Relaxed structures: P63/mmc MoSe2(0001) on Pnma SrGd2O4(100)

4 cells of MoSe2(0001) on 1 of SrGd2O4(100), with [11-20] along [010]; the film is strained by +4.5% and +4.2% in the plane and −2.3% along its normal. The learned potential PET-MAD placed the film on the substrate, for up to three pairs of terminations. DFT then relaxed up to 6 Å on each side of the interface, with the rest of the substrate held and the rest of the film rigid, and the same atoms of each slab alone.

The interface (16 Gd, 16 Mo, 32 O, 32 Se and 8 Sr atoms), relaxed in r2SCAN+rVV10:
104
Lattice="3.4505 0 0 0 11.9805 0 0 0 60.48" pbc="T T F"
Sr 0.867 7.939 7.935
O 2.589 9.642 8.17
O 2.587 6.229 8.849
Gd 0.861 10.694 9.38
O 0.863 0.871 9.559
Gd 0.864 4.712 9.58
O 2.589 3.558 10.169
O 0.864 8.555 10.362
Gd 2.588 1.353 10.822
O 2.588 11.008 10.925
Gd 2.589 7.381 10.987
O 0.861 5.789 11.445
O 0.863 2.147 12.338
Sr 2.588 4.106 12.725
Sr 0.864 10.271 12.676
O 2.588 8.071 13.068
O 2.588 11.764 13.876
Gd 0.863 1.348 14.44
Gd 0.863 7.316 14.355
O 0.863 5.039 14.459
O 2.588 2.597 15.08
O 0.863 9.384 15.295
O 2.588 6.941 15.916
Gd 2.588 10.633 15.935
Gd 2.588 4.664 16.02
O 0.863 0.216 16.499
O 0.863 3.839 17.342
Sr 2.588 1.79 17.701
Sr 0.863 7.78 17.701
O 2.588 9.829 18.061
O 2.588 6.207 18.904
Gd 0.863 10.654 19.382
O 0.863 0.951 19.486
Gd 0.863 4.642 19.467
O 2.588 3.394 20.107
O 0.863 8.587 20.322
O 2.588 11.03 20.943
Gd 2.588 1.326 21.047
Gd 2.588 7.338 20.962
O 0.863 5.774 21.526
O 0.863 2.145 22.361
Sr 2.587 4.271 22.741
Sr 0.862 10.105 22.698
O 2.588 8.171 23.092
O 2.587 11.755 23.991
Gd 0.862 1.381 24.435
O 0.862 5.024 24.524
Gd 0.863 7.359 24.594
O 2.587 2.586 25.104
O 0.862 9.549 25.261
O 2.588 6.909 25.936
Gd 2.588 10.687 25.909
Gd 2.588 4.729 26.095
O 0.862 0.263 26.586
O 0.861 3.716 27.354
Sr 2.585 1.917 27.484
Se 2.579 4.431 30.039
Se 0.854 7.401 30.023
Se 2.579 10.414 30.048
Se 0.854 1.424 30.137
Mo 2.579 8.405 31.643
Mo 2.579 2.459 31.698
Mo 0.854 5.418 31.664
Mo 0.854 11.39 31.687
Se 0.854 1.43 33.304
Se 2.579 4.447 33.292
Se 0.854 7.418 33.258
Se 2.579 10.384 33.281
Se 2.577 2.436 36.48
Se 0.852 5.431 36.48
Se 2.577 8.426 36.48
Se 0.852 11.421 36.48
Mo 0.852 1.436 38.096
Mo 2.577 4.431 38.096
Mo 0.852 7.426 38.096
Mo 2.577 10.421 38.096
Se 2.575 2.435 39.712
Se 0.85 5.43 39.712
Se 2.575 8.425 39.712
Se 0.85 11.42 39.712
Se 0.852 1.435 42.89
Se 2.577 4.43 42.89
Se 0.852 7.425 42.89
Se 2.577 10.42 42.89
Mo 2.577 2.434 44.505
Mo 0.852 5.43 44.505
Mo 2.577 8.425 44.505
Mo 0.852 11.42 44.505
Se 0.852 1.435 46.119
Se 2.578 4.43 46.119
Se 0.852 7.425 46.119
Se 2.578 10.42 46.119
Se 2.576 2.443 49.334
Se 0.851 5.438 49.334
Se 2.576 8.434 49.334
Se 0.851 11.429 49.334
Mo 0.852 1.445 50.94
Mo 2.577 4.44 50.94
Mo 0.852 7.435 50.94
Mo 2.577 10.431 50.94
Se 2.577 2.444 52.552
Se 0.852 5.439 52.552
Se 2.577 8.434 52.552
Se 0.852 11.429 52.552

The strained slab of P63/mmc MoSe2(0001) alone (16 Mo and 32 Se atoms), relaxed in r2SCAN+rVV10:
48
Lattice="3.4505 0 0 0 11.9805 0 0 0 35.84" pbc="T T F"
Se 0.87 1.443 6.67
Se 2.595 4.438 6.67
Se 0.87 7.433 6.67
Se 2.595 10.428 6.67
Mo 2.595 2.442 8.28
Mo 0.87 5.437 8.28
Mo 2.595 8.432 8.28
Mo 0.87 11.427 8.28
Se 0.87 1.443 9.892
Se 2.595 4.438 9.892
Se 0.87 7.433 9.892
Se 2.595 10.428 9.892
Se 2.59 2.444 13.098
Se 0.865 5.439 13.098
Se 2.59 8.434 13.098
Se 0.865 11.429 13.098
Mo 0.865 1.445 14.714
Mo 2.59 4.44 14.714
Mo 0.865 7.435 14.714
Mo 2.59 10.43 14.714
Se 2.588 2.444 16.33
Se 0.863 5.439 16.33
Se 2.588 8.434 16.33
Se 0.863 11.429 16.33
Se 0.865 1.444 19.508
Se 2.59 4.439 19.508
Se 0.865 7.434 19.508
Se 2.59 10.429 19.508
Mo 2.59 2.443 21.123
Mo 0.865 5.438 21.123
Mo 2.59 8.433 21.123
Mo 0.865 11.428 21.123
Se 0.865 1.443 22.737
Se 2.591 4.438 22.737
Se 0.865 7.433 22.737
Se 2.591 10.428 22.737
Se 2.589 2.452 25.952
Se 0.864 5.447 25.952
Se 2.589 8.442 25.952
Se 0.864 11.437 25.952
Mo 0.865 1.454 27.558
Mo 2.59 4.449 27.558
Mo 0.865 7.444 27.558
Mo 2.59 10.439 27.558
Se 2.59 2.453 29.169
Se 0.865 5.448 29.169
Se 2.59 8.443 29.169
Se 0.865 11.438 29.169
